Relaxed structures from a DFT study of these cases:
- AsH3 adsorbed on Si0.5Ge0.5(100)-(2×1), with one H on each dimer atom
- the reaction AsH3 → AsH2* + H* (opening one of the surface's Si-Ge bonds) on Si0.5Ge0.5(100)-(2×1), with one H on each dimer atom
- the reaction Ge-H* + AsH3 → Ge-AsH2* + H2 on Si0.5Ge0.5(100)-(2×1), with one H on each dimer atom
- the reaction Si-H* + AsH3 → Si-AsH2* + H2 on Si0.5Ge0.5(100)-(2×1), with one H on each dimer atom

They can include metastable forms and reference structures, such as a clean host or a free molecule. Learned potentials proposed many of the starting structures, and made any amorphous part.

A slab (AsGe28H27Si28), relaxed in r2SCAN+rVV10 with the first 32 atoms held:
84
Lattice="11.0667 0 0 0 11.0667 0 0 0 27.5" pbc="T T F"
H 3.598 0.842 6.015
H 9.121 0.841 6.006
H 4.704 1.916 6.021
H 10.257 1.954 6.036
H 0.807 3.582 6.037
H 6.372 3.599 6.017
H 1.93 4.685 6.029
H 7.483 4.721 6.046
H 9.133 6.326 6.044
H 3.584 6.371 6
H 4.724 7.488 6.036
H 10.237 7.505 6.044
H 0.831 9.102 6.049
H 6.342 9.119 6.042
H 1.928 10.234 6.017
H 7.467 10.225 6.018
Ge 2.767 0 6.959
Ge 8.3 0 6.959
Si 0 2.767 6.959
Ge 5.533 2.767 6.959
Ge 2.767 5.533 6.959
Si 8.3 5.533 6.959
Si 0 8.3 6.959
Si 5.533 8.3 6.959
Si 1.383 1.383 8.343
Ge 6.917 1.383 8.343
Si 4.15 4.15 8.343
Ge 9.683 4.15 8.343
Si 1.383 6.917 8.343
Si 6.917 6.917 8.343
Ge 4.15 9.683 8.343
Ge 9.683 9.683 8.343
Si 2.724 2.808 9.675
Si 0.051 5.513 9.704
Ge 5.532 5.533 9.721
Ge 2.753 8.277 9.742
Si 8.259 8.303 9.689
Si 5.549 11.047 9.714
Ge 11.064 0.045 9.76
Ge 8.332 2.741 9.786
Ge 4.119 1.386 10.985
Ge 9.668 6.901 10.987
Si 1.37 4.13 11.138
Si 6.932 4.162 11.059
Si 1.394 9.699 11.055
Si 9.717 1.401 11.227
Ge 4.157 6.914 11.223
Ge 6.905 9.666 11.168
Ge 5.532 2.78 12.369
Si 8.28 5.543 12.353
Ge 11.057 8.321 12.367
Si 2.768 11.056 12.351
Si 0.038 2.767 12.58
Ge 2.727 5.491 12.63
Si 5.534 8.302 12.634
Ge 8.342 11.061 12.63
Si 1.459 1.286 13.819
Ge 9.632 4.24 13.849
Si 6.986 6.838 13.835
Si 4.08 9.771 13.829
Ge 6.832 1.437 13.926
Ge 1.286 6.986 13.946
Si 9.781 9.612 13.906
Ge 4.225 4.076 13.964
Si 5.005 0.444 15.101
Ge 3.269 2.158 15.142
Si 6.074 5.077 15.114
Si 10.502 6.063 15.132
Ge 8.785 7.794 15.11
Ge 2.266 8.886 15.125
Si 0.507 10.595 15.068
Ge 7.78 3.322 15.156
H 5.353 0.029 16.492
H 5.756 5.499 16.509
H 10.794 5.673 16.542
H 8.359 8.161 16.54
H 0.162 11.009 16.461
H 2.848 2.455 16.59
H 8.191 2.98 16.599
H 2.675 8.571 16.572
As 2.563 5.321 17.423
H 1.571 4.368 18.058
H 3.678 4.869 18.347
H 2.161 6.451 18.353

A slab (AsGe28H27Si28), relaxed in r2SCAN+rVV10 with the first 32 atoms held:
84
Lattice="11.0667 0 0 0 11.0667 0 0 0 27.5" pbc="T T F"
H 3.598 0.842 6.015
H 9.121 0.841 6.006
H 4.704 1.916 6.021
H 10.257 1.954 6.036
H 0.807 3.582 6.037
H 6.372 3.599 6.017
H 1.93 4.685 6.029
H 7.483 4.721 6.046
H 9.133 6.326 6.044
H 3.584 6.371 6
H 4.724 7.488 6.036
H 10.237 7.505 6.044
H 0.831 9.102 6.049
H 6.342 9.119 6.042
H 1.928 10.234 6.017
H 7.467 10.225 6.018
Ge 2.767 0 6.959
Ge 8.3 0 6.959
Si 0 2.767 6.959
Ge 5.533 2.767 6.959
Ge 2.767 5.533 6.959
Si 8.3 5.533 6.959
Si 0 8.3 6.959
Si 5.533 8.3 6.959
Si 1.383 1.383 8.343
Ge 6.917 1.383 8.343
Si 4.15 4.15 8.343
Ge 9.683 4.15 8.343
Si 1.383 6.917 8.343
Si 6.917 6.917 8.343
Ge 4.15 9.683 8.343
Ge 9.683 9.683 8.343
Si 2.725 2.808 9.676
Si 0.051 5.513 9.703
Ge 5.532 5.533 9.721
Ge 2.753 8.276 9.741
Si 8.259 8.303 9.689
Si 5.549 11.048 9.714
Ge 11.064 0.045 9.76
Ge 8.332 2.741 9.786
Ge 4.119 1.386 10.986
Ge 9.668 6.901 10.986
Si 1.37 4.13 11.138
Si 6.932 4.162 11.06
Si 1.394 9.699 11.055
Si 9.716 1.401 11.227
Ge 4.158 6.915 11.223
Ge 6.905 9.666 11.168
Ge 5.532 2.78 12.37
Si 8.281 5.543 12.353
Ge 11.057 8.321 12.367
Si 2.769 11.055 12.351
Si 0.038 2.767 12.579
Ge 2.728 5.491 12.63
Si 5.534 8.302 12.635
Ge 8.342 11.061 12.63
Si 1.459 1.285 13.816
Ge 9.633 4.24 13.85
Si 6.987 6.838 13.834
Si 4.08 9.771 13.831
Ge 6.832 1.438 13.927
Ge 1.286 6.986 13.945
Si 9.781 9.611 13.906
Ge 4.225 4.076 13.966
Si 5.003 0.445 15.102
Ge 3.265 2.159 15.141
Si 6.076 5.078 15.113
Si 10.505 6.062 15.133
Ge 8.786 7.793 15.11
Ge 2.265 8.885 15.126
Si 0.507 10.595 15.068
Ge 7.781 3.322 15.156
H 5.351 0.031 16.494
H 5.761 5.503 16.508
H 10.802 5.673 16.542
H 8.359 8.161 16.54
H 0.162 11.011 16.46
H 2.836 2.455 16.587
H 8.191 2.981 16.599
H 2.671 8.568 16.573
As 2.64 5.302 17.443
H 1.581 4.448 18.112
H 3.749 4.672 18.265
H 2.449 6.426 18.446

A slab (AsGe28H27Si28), relaxed in r2SCAN+rVV10 with the first 32 atoms held:
84
Lattice="11.0667 0 0 0 11.0667 0 0 0 27.5" pbc="T T F"
H 3.598 0.842 6.015
H 9.121 0.841 6.006
H 4.704 1.916 6.021
H 10.257 1.954 6.036
H 0.807 3.582 6.037
H 6.372 3.599 6.017
H 1.93 4.685 6.029
H 7.483 4.721 6.046
H 9.133 6.326 6.044
H 3.584 6.371 6
H 4.724 7.488 6.036
H 10.237 7.505 6.044
H 0.831 9.102 6.049
H 6.342 9.119 6.042
H 1.928 10.234 6.017
H 7.467 10.225 6.018
Ge 2.767 0 6.959
Ge 8.3 0 6.959
Si 0 2.767 6.959
Ge 5.533 2.767 6.959
Ge 2.767 5.533 6.959
Si 8.3 5.533 6.959
Si 0 8.3 6.959
Si 5.533 8.3 6.959
Si 1.383 1.383 8.343
Ge 6.917 1.383 8.343
Si 4.15 4.15 8.343
Ge 9.683 4.15 8.343
Si 1.383 6.917 8.343
Si 6.917 6.917 8.343
Ge 4.15 9.683 8.343
Ge 9.683 9.683 8.343
Si 2.725 2.806 9.674
Si 0.05 5.513 9.703
Ge 5.534 5.533 9.72
Ge 2.753 8.278 9.742
Si 8.259 8.304 9.688
Si 5.551 11.047 9.714
Ge 11.063 0.045 9.761
Ge 8.333 2.739 9.787
Ge 4.119 1.384 10.983
Ge 9.666 6.902 10.986
Si 1.365 4.126 11.133
Si 6.934 4.161 11.059
Si 1.393 9.701 11.056
Si 9.714 1.396 11.232
Ge 4.164 6.92 11.219
Ge 6.911 9.67 11.171
Ge 5.537 2.773 12.365
Si 8.28 5.543 12.353
Ge 11.049 8.328 12.367
Si 2.769 11.057 12.351
Si 0.035 2.762 12.581
Ge 2.728 5.491 12.608
Si 5.541 8.308 12.636
Ge 8.342 11.06 12.648
Si 1.46 1.285 13.82
Ge 9.631 4.239 13.849
Si 6.991 6.841 13.837
Si 4.085 9.776 13.829
Ge 6.827 1.44 13.943
Ge 4.222 4.076 13.94
Ge 1.286 6.982 13.921
Si 9.781 9.608 13.929
Si 4.988 0.456 15.111
Ge 3.256 2.18 15.142
Si 6.056 5.087 15.103
Si 10.526 6.047 15.132
Ge 8.798 7.774 15.123
Ge 2.278 8.865 15.113
Si 0.53 10.58 15.069
Ge 7.766 3.341 15.154
H 8.461 0.136 16.434
H 5.325 0.033 16.501
H 5.714 5.498 16.497
H 10.867 5.648 16.529
H 0.226 10.988 16.472
H 2.828 2.522 16.578
H 8.172 3.026 16.604
H 8.364 8.128 16.553
H 2.677 8.528 16.559
As 8.784 0.437 17.89
H 8.906 10.023 18.212
H 7.311 0.445 18.258

A slab (AsGe28H27Si28), relaxed in r2SCAN+rVV10 with the first 32 atoms held:
84
Lattice="11.0667 0 0 0 11.0667 0 0 0 27.5" pbc="T T F"
H 3.598 0.842 6.015
H 9.121 0.841 6.006
H 4.704 1.916 6.021
H 10.257 1.954 6.036
H 0.807 3.582 6.037
H 6.372 3.599 6.017
H 1.93 4.685 6.029
H 7.483 4.721 6.046
H 9.133 6.326 6.044
H 3.584 6.371 6
H 4.724 7.488 6.036
H 10.237 7.505 6.044
H 0.831 9.102 6.049
H 6.342 9.119 6.042
H 1.928 10.234 6.017
H 7.467 10.225 6.018
Ge 2.767 0 6.959
Ge 8.3 0 6.959
Si 0 2.767 6.959
Ge 5.533 2.767 6.959
Ge 2.767 5.533 6.959
Si 8.3 5.533 6.959
Si 0 8.3 6.959
Si 5.533 8.3 6.959
Si 1.383 1.383 8.343
Ge 6.917 1.383 8.343
Si 4.15 4.15 8.343
Ge 9.683 4.15 8.343
Si 1.383 6.917 8.343
Si 6.917 6.917 8.343
Ge 4.15 9.683 8.343
Ge 9.683 9.683 8.343
Si 2.725 2.808 9.675
Si 0.051 5.513 9.703
Ge 5.532 5.534 9.721
Ge 2.753 8.277 9.742
Si 8.259 8.303 9.688
Si 5.549 11.047 9.714
Ge 11.064 0.044 9.76
Ge 8.331 2.741 9.786
Ge 4.119 1.386 10.985
Ge 9.667 6.901 10.986
Si 1.372 4.132 11.137
Si 6.931 4.162 11.06
Si 1.394 9.699 11.056
Si 9.715 1.399 11.227
Ge 4.16 6.917 11.224
Ge 6.904 9.664 11.168
Ge 5.531 2.779 12.369
Si 8.28 5.543 12.352
Ge 11.056 8.32 12.367
Si 2.768 11.056 12.352
Si 0.039 2.767 12.573
Ge 2.731 5.494 12.63
Si 5.535 8.303 12.641
Ge 8.339 11.057 12.63
Si 1.459 1.291 13.813
Ge 9.637 4.239 13.842
Si 6.99 6.837 13.841
Si 4.08 9.776 13.835
Ge 6.829 1.433 13.926
Ge 1.287 6.987 13.945
Si 9.777 9.608 13.906
Ge 4.227 4.077 13.965
Si 4.996 0.453 15.108
Ge 3.257 2.169 15.145
Ge 7.791 3.313 15.148
Si 6.086 5.065 15.11
Si 10.514 6.051 15.135
Ge 8.794 7.785 15.117
Ge 2.254 8.896 15.122
Si 0.499 10.604 15.061
H 5.347 0.037 16.499
H 5.789 5.471 16.515
H 10.825 5.643 16.535
H 8.367 8.155 16.546
H 0.156 11.017 16.455
H 2.82 2.486 16.583
H 8.2 2.975 16.592
H 2.646 8.6 16.578
As 2.958 5.726 17.435
H 3.925 6.709 18.065
H 3.417 4.604 18.348
H 1.843 6.128 18.383

A slab (AsGe28H27Si28), relaxed in r2SCAN+rVV10 with the first 32 atoms held:
84
Lattice="11.0667 0 0 0 11.0667 0 0 0 27.5" pbc="T T F"
H 3.598 0.842 6.015
H 9.121 0.841 6.006
H 4.704 1.916 6.021
H 10.257 1.954 6.036
H 0.807 3.582 6.037
H 6.372 3.599 6.017
H 1.93 4.685 6.029
H 7.483 4.721 6.046
H 9.133 6.326 6.044
H 3.584 6.371 6
H 4.724 7.488 6.036
H 10.237 7.505 6.044
H 0.831 9.102 6.049
H 6.342 9.119 6.042
H 1.928 10.234 6.017
H 7.467 10.225 6.018
Ge 2.767 0 6.959
Ge 8.3 0 6.959
Si 0 2.767 6.959
Ge 5.533 2.767 6.959
Ge 2.767 5.533 6.959
Si 8.3 5.533 6.959
Si 0 8.3 6.959
Si 5.533 8.3 6.959
Si 1.383 1.383 8.343
Ge 6.917 1.383 8.343
Si 4.15 4.15 8.343
Ge 9.683 4.15 8.343
Si 1.383 6.917 8.343
Si 6.917 6.917 8.343
Ge 4.15 9.683 8.343
Ge 9.683 9.683 8.343
Si 2.724 2.808 9.675
Si 0.051 5.512 9.703
Ge 5.532 5.534 9.72
Ge 2.754 8.277 9.742
Si 8.259 8.302 9.689
Si 5.549 11.047 9.714
Ge 11.065 0.044 9.76
Ge 8.332 2.74 9.786
Ge 4.118 1.385 10.984
Ge 9.667 6.9 10.986
Si 1.369 4.13 11.136
Si 6.932 4.163 11.058
Si 1.395 9.7 11.056
Si 9.716 1.398 11.228
Ge 4.161 6.919 11.223
Ge 6.906 9.665 11.169
Ge 5.534 2.776 12.365
Si 8.28 5.544 12.353
Ge 11.056 8.322 12.366
Si 2.769 11.057 12.352
Si 0.038 2.765 12.577
Ge 2.73 5.493 12.623
Si 5.537 8.304 12.64
Ge 8.341 11.058 12.632
Si 1.459 1.288 13.817
Ge 9.633 4.238 13.844
Si 6.991 6.838 13.84
Si 4.082 9.777 13.834
Ge 6.83 1.436 13.928
Ge 1.286 6.985 13.94
Si 9.78 9.608 13.91
Ge 4.227 4.076 13.955
Si 4.997 0.454 15.108
Ge 3.26 2.172 15.144
Si 6.078 5.071 15.109
Si 10.514 6.049 15.135
Ge 8.795 7.785 15.117
Ge 2.263 8.888 15.12
Si 0.506 10.598 15.067
Ge 7.784 3.318 15.153
H 5.347 0.04 16.498
H 5.754 5.481 16.506
H 10.834 5.642 16.532
H 2.689 5.708 16.472
H 8.368 8.154 16.547
H 0.162 11.011 16.462
H 2.831 2.503 16.582
H 8.193 2.978 16.595
H 2.67 8.573 16.569
As 3.03 5.839 17.949
H 2.564 4.42 18.226
H 1.654 6.397 18.263

A slab (AsGe28H25Si28), relaxed in r2SCAN+rVV10 with the first 32 atoms held:
82
Lattice="11.0667 0 0 0 11.0667 0 0 0 27.5" pbc="T T F"
H 3.598 0.842 6.015
H 9.121 0.841 6.006
H 4.704 1.916 6.021
H 10.257 1.954 6.036
H 0.807 3.582 6.037
H 6.372 3.599 6.017
H 1.93 4.685 6.029
H 7.483 4.721 6.046
H 9.133 6.326 6.044
H 3.584 6.371 6
H 4.724 7.488 6.036
H 10.237 7.505 6.044
H 0.831 9.102 6.049
H 6.342 9.119 6.042
H 1.928 10.234 6.017
H 7.467 10.225 6.018
Ge 2.767 0 6.959
Ge 8.3 0 6.959
Si 0 2.767 6.959
Ge 5.533 2.767 6.959
Ge 2.767 5.533 6.959
Si 8.3 5.533 6.959
Si 0 8.3 6.959
Si 5.533 8.3 6.959
Si 1.383 1.383 8.343
Ge 6.917 1.383 8.343
Si 4.15 4.15 8.343
Ge 9.683 4.15 8.343
Si 1.383 6.917 8.343
Si 6.917 6.917 8.343
Ge 4.15 9.683 8.343
Ge 9.683 9.683 8.343
Si 2.724 2.806 9.673
Si 0.05 5.512 9.703
Ge 5.534 5.534 9.721
Ge 2.754 8.278 9.742
Si 8.258 8.303 9.688
Si 5.55 11.046 9.715
Ge 11.064 0.045 9.76
Ge 8.333 2.74 9.787
Ge 4.116 1.383 10.983
Ge 9.664 6.9 10.986
Si 1.368 4.126 11.134
Si 6.934 4.163 11.059
Si 1.395 9.702 11.056
Si 9.716 1.397 11.23
Ge 4.164 6.92 11.222
Ge 6.906 9.665 11.17
Ge 5.532 2.777 12.361
Si 8.28 5.543 12.358
Ge 11.051 8.326 12.361
Si 2.769 11.056 12.357
Si 0.039 2.762 12.58
Ge 2.73 5.491 12.613
Si 5.539 8.305 12.643
Ge 8.341 11.058 12.636
Si 1.46 1.286 13.824
Ge 9.635 4.237 13.849
Si 6.99 6.837 13.848
Si 4.083 9.776 13.838
Ge 6.826 1.44 13.924
Ge 4.224 4.075 13.947
Ge 1.286 6.986 13.921
Si 9.781 9.606 13.914
Si 4.997 0.458 15.11
Ge 3.259 2.177 15.147
Si 6.066 5.072 15.112
Si 10.528 6.049 15.132
Ge 8.801 7.779 15.123
Ge 2.268 8.872 15.121
Si 0.513 10.587 15.072
Ge 7.783 3.316 15.168
H 5.351 0.044 16.5
H 5.726 5.478 16.508
H 10.876 5.657 16.529
H 0.174 10.994 16.468
H 2.832 2.52 16.583
H 8.378 8.148 16.553
H 2.664 8.53 16.566
H 9.469 1.841 17.025
As 8.285 2.684 17.473
H 9.177 3.897 17.683

A slab (AsGe28H25Si28), relaxed in r2SCAN+rVV10 with the first 32 atoms held:
82
Lattice="11.0667 0 0 0 11.0667 0 0 0 27.5" pbc="T T F"
H 3.598 0.842 6.015
H 9.121 0.841 6.006
H 4.704 1.916 6.021
H 10.257 1.954 6.036
H 0.807 3.582 6.037
H 6.372 3.599 6.017
H 1.93 4.685 6.029
H 7.483 4.721 6.046
H 9.133 6.326 6.044
H 3.584 6.371 6
H 4.724 7.488 6.036
H 10.237 7.505 6.044
H 0.831 9.102 6.049
H 6.342 9.119 6.042
H 1.928 10.234 6.017
H 7.467 10.225 6.018
Ge 2.767 0 6.959
Ge 8.3 0 6.959
Si 0 2.767 6.959
Ge 5.533 2.767 6.959
Ge 2.767 5.533 6.959
Si 8.3 5.533 6.959
Si 0 8.3 6.959
Si 5.533 8.3 6.959
Si 1.383 1.383 8.343
Ge 6.917 1.383 8.343
Si 4.15 4.15 8.343
Ge 9.683 4.15 8.343
Si 1.383 6.917 8.343
Si 6.917 6.917 8.343
Ge 4.15 9.683 8.343
Ge 9.683 9.683 8.343
Si 2.725 2.806 9.675
Si 0.051 5.511 9.701
Ge 5.533 5.534 9.722
Ge 2.754 8.279 9.741
Si 8.258 8.303 9.689
Si 5.55 11.047 9.714
Ge 11.064 0.046 9.761
Ge 8.332 2.741 9.787
Ge 4.119 1.383 10.985
Ge 9.664 6.896 10.983
Si 1.367 4.128 11.136
Si 6.933 4.163 11.06
Si 1.395 9.702 11.055
Si 9.715 1.4 11.23
Ge 4.163 6.921 11.222
Ge 6.906 9.667 11.17
Ge 5.536 2.774 12.364
Si 8.28 5.543 12.358
Ge 11.052 8.321 12.356
Si 2.768 11.057 12.355
Si 0.036 2.765 12.582
Ge 2.728 5.494 12.615
Si 5.537 8.308 12.642
Ge 8.339 11.061 12.636
Si 1.457 1.285 13.821
Si 6.991 6.84 13.844
Si 4.081 9.778 13.839
Ge 6.828 1.439 13.937
Ge 4.225 4.076 13.943
Ge 9.632 4.24 13.854
Ge 1.284 6.988 13.926
Si 9.783 9.607 13.901
Si 4.991 0.46 15.114
Ge 3.256 2.181 15.145
Si 6.062 5.08 15.11
Si 10.523 6.055 15.136
Ge 8.799 7.788 15.119
Ge 2.26 8.883 15.119
Si 0.498 10.595 15.074
Ge 7.774 3.329 15.16
H 5.342 0.045 16.504
H 5.717 5.491 16.503
H 10.865 5.658 16.533
H 8.371 8.159 16.547
H 2.833 2.53 16.58
H 8.177 2.995 16.607
H 2.649 8.548 16.57
H 9.797 0.875 16.896
As 0.038 0.215 17.31
H 10.396 9.972 17.618

A slab (AsGe28H27Si28), relaxed in r2SCAN+rVV10 with the first 32 atoms held:
84
Lattice="11.0667 0 0 0 11.0667 0 0 0 27.5" pbc="T T F"
H 3.598 0.842 6.015
H 9.121 0.841 6.005
H 4.704 1.916 6.021
H 10.257 1.954 6.036
H 0.807 3.582 6.037
H 6.372 3.599 6.017
H 1.93 4.685 6.029
H 7.483 4.721 6.046
H 9.133 6.326 6.044
H 3.584 6.371 6
H 4.724 7.489 6.036
H 10.237 7.505 6.044
H 0.831 9.102 6.049
H 6.342 9.119 6.042
H 1.928 10.234 6.017
H 7.467 10.225 6.018
Ge 2.767 0 6.959
Ge 8.3 0 6.959
Si 0 2.767 6.959
Ge 5.533 2.767 6.959
Ge 2.767 5.533 6.959
Si 8.3 5.533 6.959
Si 0 8.3 6.959
Si 5.533 8.3 6.959
Si 1.383 1.383 8.343
Ge 6.917 1.383 8.343
Si 4.15 4.15 8.343
Ge 9.683 4.15 8.343
Si 1.383 6.917 8.343
Si 6.917 6.917 8.343
Ge 4.15 9.683 8.343
Ge 9.683 9.683 8.343
Si 2.726 2.806 9.675
Si 0.05 5.513 9.703
Ge 5.534 5.533 9.721
Ge 2.753 8.278 9.741
Si 8.258 8.304 9.688
Si 5.55 11.047 9.715
Ge 11.063 0.046 9.76
Ge 8.333 2.74 9.787
Ge 4.12 1.384 10.985
Ge 9.665 6.902 10.985
Si 1.367 4.127 11.133
Si 6.933 4.161 11.06
Si 1.394 9.701 11.054
Si 9.713 1.397 11.231
Ge 4.164 6.92 11.22
Ge 6.909 9.669 11.171
Ge 5.539 2.772 12.368
Si 8.28 5.545 12.353
Ge 11.051 8.326 12.363
Si 2.767 11.057 12.351
Si 0.036 2.762 12.578
Ge 2.73 5.491 12.611
Si 5.539 8.307 12.638
Ge 8.341 11.06 12.644
Si 1.458 1.286 13.818
Ge 9.633 4.239 13.845
Si 6.991 6.84 13.841
Si 4.081 9.776 13.83
Ge 6.827 1.436 13.947
Ge 4.225 4.076 13.944
Ge 1.288 6.985 13.921
Si 9.783 9.608 13.92
Si 4.983 0.455 15.112
Ge 3.254 2.18 15.142
Si 6.062 5.082 15.109
Si 10.528 6.047 15.129
Ge 8.802 7.776 15.12
Ge 2.271 8.871 15.117
Si 0.52 10.587 15.07
Ge 7.776 3.335 15.156
H 5.313 0.029 16.502
H 8.211 0.115 16.526
H 5.72 5.494 16.502
H 10.867 5.647 16.526
H 0.193 10.998 16.468
H 2.825 2.523 16.578
H 8.198 3.02 16.601
H 8.377 8.132 16.552
H 2.671 8.532 16.562
As 8.485 0.282 18.013
H 7.15 0.971 18.22
H 7.878 9.991 18.317
